Relaxed surfaces of Ni4Ga4Sn (P4/nmm)

Miller indices refer to the conventional cell with roughly a = 4.1 Å, c = 14.5 Å. A slab's termination, or an adsorbate's site, needn't be the most stable one. Unless it was free, the lattice is the bulk crystal's, which may come from another functional.

A (001) slab with NH3 added as an adsorbate (Ga32H3NNi32Sn8), relaxed in RPBE with the first 40 atoms held:
76
Lattice="8.4712 0 0 0 8.4712 0 0 0 26.3139" pbc="T T F"
Sn 3.177 3.177 5.632
Sn 7.412 3.177 5.632
Sn 3.177 7.412 5.632
Sn 7.412 7.412 5.632
Ga 1.059 1.059 6.247
Ga 5.294 1.059 6.247
Ga 1.059 5.294 6.247
Ga 5.294 5.294 6.247
Ni 3.177 1.059 7.667
Ni 7.412 1.059 7.667
Ni 1.059 3.177 7.667
Ni 5.294 3.177 7.667
Ni 3.177 5.294 7.667
Ni 7.412 5.294 7.667
Ni 1.059 7.412 7.667
Ni 5.294 7.412 7.667
Ga 3.177 3.177 8.98
Ga 7.412 3.177 8.98
Ga 3.177 7.412 8.98
Ga 7.412 7.412 8.98
Ga 1.059 1.059 9.069
Ga 5.294 1.059 9.069
Ga 1.059 5.294 9.069
Ga 5.294 5.294 9.069
Ni 3.177 1.059 10.501
Ni 7.412 1.059 10.501
Ni 1.059 3.177 10.501
Ni 5.294 3.177 10.501
Ni 3.177 5.294 10.501
Ni 7.412 5.294 10.501
Ni 1.059 7.412 10.501
Ni 5.294 7.412 10.501
Ga 1.059 1.059 11.923
Ga 5.294 1.059 11.923
Ga 3.177 3.177 11.891
Ga 7.412 3.177 11.891
Ga 1.059 5.294 11.923
Ga 5.294 5.294 11.923
Ga 3.177 7.412 11.891
Ga 7.412 7.412 11.891
Ni 3.176 1.071 13.328
Ni 7.413 1.078 13.305
Ni 1.071 3.177 13.328
Ni 5.283 3.177 13.328
Ni 3.176 5.282 13.328
Ni 7.413 5.275 13.305
Ni 1.078 7.412 13.306
Ni 5.275 7.412 13.305
Ga 3.175 3.177 14.735
Ga 7.41 7.412 14.694
Ga 1.075 1.077 14.829
Ga 5.278 1.074 14.828
Ga 7.414 3.177 14.757
Ga 1.075 5.276 14.829
Ga 5.278 5.279 14.828
Ga 3.176 7.412 14.756
Ni 7.412 1.055 16.087
Ni 7.412 5.298 16.087
Ni 1.053 7.412 16.084
Ni 5.296 7.412 16.089
Ni 3.177 1.108 16.234
Ni 1.109 3.177 16.245
Ni 5.247 3.177 16.228
Ni 3.177 5.245 16.234
Ga 7.41 7.412 17.502
Ga 3.184 3.177 17.606
Ga 7.407 3.177 17.559
Ga 3.173 7.412 17.558
Sn 0.961 0.963 18.109
Sn 5.386 0.964 18.115
Sn 0.961 5.391 18.109
Sn 5.386 5.39 18.115
N 3.192 3.177 19.845
H 2.705 2.346 20.193
H 4.148 3.177 20.209
H 2.705 4.008 20.193

A (001) slab with NH3 added as an adsorbate (Ga32H3NNi32Sn8), relaxed in RPBE with the first 40 atoms held:
76
Lattice="8.4712 0 0 0 8.4712 0 0 0 26.3139" pbc="T T F"
Sn 3.177 3.177 5.632
Sn 7.412 3.177 5.632
Sn 3.177 7.412 5.632
Sn 7.412 7.412 5.632
Ga 1.059 1.059 6.247
Ga 5.294 1.059 6.247
Ga 1.059 5.294 6.247
Ga 5.294 5.294 6.247
Ni 3.177 1.059 7.667
Ni 7.412 1.059 7.667
Ni 1.059 3.177 7.667
Ni 5.294 3.177 7.667
Ni 3.177 5.294 7.667
Ni 7.412 5.294 7.667
Ni 1.059 7.412 7.667
Ni 5.294 7.412 7.667
Ga 3.177 3.177 8.98
Ga 7.412 3.177 8.98
Ga 3.177 7.412 8.98
Ga 7.412 7.412 8.98
Ga 1.059 1.059 9.069
Ga 5.294 1.059 9.069
Ga 1.059 5.294 9.069
Ga 5.294 5.294 9.069
Ni 3.177 1.059 10.501
Ni 7.412 1.059 10.501
Ni 1.059 3.177 10.501
Ni 5.294 3.177 10.501
Ni 3.177 5.294 10.501
Ni 7.412 5.294 10.501
Ni 1.059 7.412 10.501
Ni 5.294 7.412 10.501
Ga 1.059 1.059 11.923
Ga 5.294 1.059 11.923
Ga 3.177 3.177 11.891
Ga 7.412 3.177 11.891
Ga 1.059 5.294 11.923
Ga 5.294 5.294 11.923
Ga 3.177 7.412 11.891
Ga 7.412 7.412 11.891
Ni 3.176 1.059 13.309
Ni 7.413 1.059 13.309
Ni 1.059 3.179 13.31
Ni 5.294 3.174 13.309
Ni 3.177 5.294 13.31
Ni 7.412 5.294 13.31
Ni 1.059 7.417 13.31
Ni 5.294 7.41 13.31
Ga 3.175 3.176 14.741
Ga 7.414 3.176 14.741
Ga 3.178 7.412 14.742
Ga 7.411 7.412 14.742
Ga 5.294 1.049 14.83
Ga 1.059 1.071 14.835
Ga 1.059 5.303 14.828
Ga 5.294 5.287 14.831
Ni 3.179 1.058 16.139
Ni 7.41 1.058 16.139
Ni 1.059 3.197 16.144
Ni 5.294 3.162 16.134
Ni 3.176 5.294 16.139
Ni 7.413 5.294 16.139
Ni 1.059 7.426 16.134
Ni 5.294 7.398 16.143
Ga 3.179 3.174 17.566
Ga 7.41 3.174 17.566
Ga 3.174 7.413 17.567
Ga 7.415 7.413 17.567
Sn 1.059 1.064 18.179
Sn 5.294 1.053 18.172
Sn 1.059 5.3 18.162
Sn 5.294 5.287 18.167
H 1.059 6.981 21.679
N 1.059 7.639 22.465
H 0.244 7.392 23.032
H 1.874 7.392 23.032
